Relaxed structures from a DFT study of the aqueous cleavage of the Ta-O bond of TaO(OH)2-OTaO(OH)2 (a cluster model of Ta2O5) by H2SO4; 3 further explicit waters, its parts already together

They can include metastable forms and fragments. Learned potentials proposed many of the starting structures.

The reactants' complex (12 H, 14 O, 1 S and 2 Ta atoms, singlet), relaxed in B3LYP-D4 in a continuum of water:
29
pbc="F F F"
O 3.251 -1.659 -0.516
Ta 1.765 -1.021 0.541
O 2.57 -1.469 2.207
O 0.538 -2.438 0.364
O 0.417 0.223 1.304
Ta -0.729 1.65 0.908
O -1.631 1.727 -0.731
O 1.015 -0.337 -1.437
O -1.433 2.633 2.383
O -1.989 -1.914 -0.238
S -2.285 -1.628 -1.694
O -2.903 -0.273 -1.776
O -3.188 -2.644 -2.234
O -0.988 -1.628 -2.429
O 0.78 2.779 0.421
O -2.253 0.097 1.42
O 2.782 0.942 0.339
H 3.465 -1.306 2.542
H -0.433 -2.321 0.139
H 0.21 -0.817 -1.829
H -2.271 3.125 2.374
H 0.898 0.613 -1.599
H -2.122 0.959 -1.182
H 0.727 3.614 -0.07
H -3.179 0.391 1.425
H -2.207 -0.705 0.806
H 3.52 -1.387 -1.406
H 3.471 1.043 -0.338
H 2.202 1.75 0.309

The products' complex (12 H, 14 O, 1 S and 2 Ta atoms, singlet), relaxed in B3LYP-D4 in a continuum of water:
29
pbc="F F F"
O 0.254 -3.964 0.11
Ta -0.709 -2.387 0.655
O -2.151 -2.471 -0.621
O -1.726 -3.133 2.107
O 0.258 -1.315 -1.051
Ta -0.106 2.48 -0.67
O 0.634 4.16 -1.241
O -1.636 -0.392 1.064
O -0.541 1.143 -2.011
O 2.301 0.607 1.357
S 2.816 0.795 -0.022
O 4.098 1.47 -0.055
O 1.785 1.715 -0.726
O 2.805 -0.473 -0.763
O -1.844 3.137 -0.497
O -0.092 1.843 1.164
O 0.724 -1.631 1.649
H -2.425 -1.888 -1.343
H -1.407 -3.212 3.019
H -2.396 -0.128 0.521
H -1.419 1.163 -2.425
H -1.075 0.419 1.185
H 1.594 4.299 -1.293
H -2.763 3.326 -0.272
H 0.765 1.466 1.482
H 1.221 -1.094 -0.958
H -0.098 -4.6 -0.533
H -0.161 -0.505 -1.429
H 1.295 -0.83 1.598

An intermediate (12 H, 14 O, 1 S and 2 Ta atoms, singlet), relaxed in B3LYP-D4 in a continuum of water:
29
pbc="F F F"
O 1.668 -1.037 3.294
Ta 0.389 -1.01 1.861
O -1.048 -0.079 2.697
O -0.183 -2.83 2.075
O -0.297 -0.725 0.089
Ta -0.386 -0.23 -1.778
O -1.22 -1.791 -2.492
O 2.128 -1.663 0.602
O 1.517 -0.776 -1.806
O -1.801 2.66 0.092
S -2.789 1.594 -0.196
O -3.002 0.733 0.976
O -2.152 0.723 -1.312
O -4.033 2.119 -0.735
O -0.233 0.708 -3.442
O 0.408 1.76 -0.908
O 1.362 0.992 1.482
H -1.784 0.268 2.127
H -0.927 -3.226 1.594
H 3.029 -1.488 0.916
H 2.079 -0.602 -2.575
H 2.064 -1.353 -0.35
H -1.502 -2.562 -1.975
H 0.123 1.514 -3.839
H -0.365 2.288 -0.535
H 0.877 2.332 -1.537
H 2.577 -0.742 3.447
H 2.316 1.058 1.645
H 1.186 1.365 0.583

An intermediate (12 H, 14 O, 1 S and 2 Ta atoms, singlet), relaxed in B3LYP-D4 in a continuum of water:
29
pbc="F F F"
O 1.298 1.694 1.946
Ta -0.474 1.062 1.563
O -0.737 -0.216 2.959
O -1.502 2.51 2.315
O 0.074 -0.231 0.272
Ta 0.26 -1.15 -1.425
O -1.601 -0.581 -1.714
O -2.394 0.597 0.53
O 0.2 -2.868 -0.622
O 3.465 0.723 -2.72
S 2.557 0.594 -1.603
O 1.11 0.882 -2.019
O 2.927 1.388 -0.44
O 2.383 -0.883 -1.206
O 0.466 -1.7 -3.239
O -0.14 -2.829 2.121
O -0.359 2.406 -0.28
H -0.526 -1.164 2.773
H -2.247 3.064 2.046
H -2.263 0.185 -0.373
H 0.087 -2.944 0.362
H -3.056 1.302 0.444
H -2.035 -0.683 -2.574
H 0.529 -1.509 -4.183
H 0.671 -3.144 2.553
H -0.825 -3.456 2.406
H 1.972 1.63 1.236
H 0.194 2.014 -0.998
H -0.033 3.308 -0.13

An intermediate (12 H, 14 O, 1 S and 2 Ta atoms, singlet), relaxed in B3LYP-D4 in a continuum of water:
29
pbc="F F F"
O -2.248 -2.319 -0.579
Ta -0.642 -2.013 0.487
O -0.827 -3.627 1.418
O 0.735 -2.526 -0.719
O -0.586 -0.125 -0.558
Ta -0.055 1.887 -0.229
O -1.511 2.388 -1.363
O 0.574 -1.168 1.83
O -1.036 1.654 1.455
O 1.247 1.533 -1.752
S 2.339 0.52 -2.221
O 3.243 0.352 -1.068
O 1.644 -0.732 -2.552
O 2.986 1.124 -3.372
O 1.584 1 0.902
O 0.588 3.61 0.091
O -2.041 -0.79 1.731
H -1.017 -4.42 1.93
H 1.128 -1.91 -1.391
H 1.275 0.142 1.349
H -0.686 2.017 2.285
H 0.267 -0.997 2.733
H -2.141 1.805 -1.814
H 2.356 0.751 0.326
H 1.076 4.414 0.303
H -0.669 -0.301 -1.51
H -2.852 -1.633 -0.898
H -2.971 -0.808 1.453
H -1.758 0.173 1.733

An intermediate (12 H, 14 O, 1 S and 2 Ta atoms, singlet), relaxed in B3LYP-D4 in a continuum of water:
29
pbc="F F F"
O 0.162 -3.195 -0.983
Ta -0.723 -2.162 0.357
O -2.191 -1.52 -0.812
O -1.57 -3.608 1.238
O 0.302 -0.344 -0.865
Ta -0.323 2.002 -0.535
O 0.309 2.13 -2.36
O -1.739 -0.678 1.611
O -2.005 1.217 -0.927
O 2.186 0.613 1.832
S 2.753 1.064 0.539
O 3.998 1.79 0.686
O 1.717 2.025 -0.082
O 2.85 -0.08 -0.396
O -0.816 3.823 -0.278
O -0.411 1.485 1.381
O 0.723 -1.715 1.493
H -2.234 -1.92 -1.695
H -1.249 -4.047 2.042
H -2.663 -0.497 1.371
H -2.2 0.244 -0.939
H -1.257 0.223 1.608
H 1.224 2.097 -2.675
H -0.789 4.488 -0.984
H 0.422 1.31 1.866
H 1.31 -0.398 -0.792
H 0.863 -2.94 -1.601
H 0.102 -0.503 -1.805
H 1.247 -0.905 1.704

An intermediate (12 H, 14 O, 1 S and 2 Ta atoms, singlet), relaxed in B3LYP-D4 in a continuum of water:
29
pbc="F F F"
O 2.021 1.57 -3.021
Ta 1.333 0.738 -1.435
O 1.707 2.245 -0.285
O 0.369 -0.66 -2.325
O 0.299 0.043 0.345
Ta -0.23 -1.813 1.093
O 1.362 -2.469 0.284
O 0.224 -1.183 2.843
O -0.891 -3.472 1.664
O -2.751 0.189 -0.942
S -2.675 -1.067 -0.208
O -3.888 -1.845 -0.253
O -2.197 -0.842 1.225
O -1.465 -1.891 -0.7
O -0.653 1.776 -1.684
O 2.823 -0.426 -0.958
O -0.153 2.268 1.818
H 1.202 2.528 0.503
H -1.396 -4.271 1.855
H 0.525 -0.283 3.046
H 3.549 -0.098 -0.404
H 0.023 2.231 2.772
H 2.393 2.458 -3.13
H -1.428 1.217 -1.419
H -0.748 2.621 -1.215
H 2.014 -1.875 -0.159
H 0.042 0.797 0.933
H -1.023 2.689 1.735
H -0.387 -1.177 -1.979

A reactant or product on its own (3 H, 7 O, 1 S and 1 Ta atoms, singlet), relaxed in B3LYP-D4 in a continuum of water:
12
pbc="F F F"
O -1.198 1.252 2.334
S -1.111 1.872 1.027
O -0.185 2.984 0.941
O -2.385 2.089 0.369
O -0.407 0.715 0.089
Ta 0.589 -0.783 -0.426
O 2.296 -0.23 -0.977
O -0.301 -1.707 -1.764
O 0.884 -1.844 1.088
H -1.154 -1.71 -2.23
H 2.607 -0.045 -1.88
H 0.364 -2.593 1.428
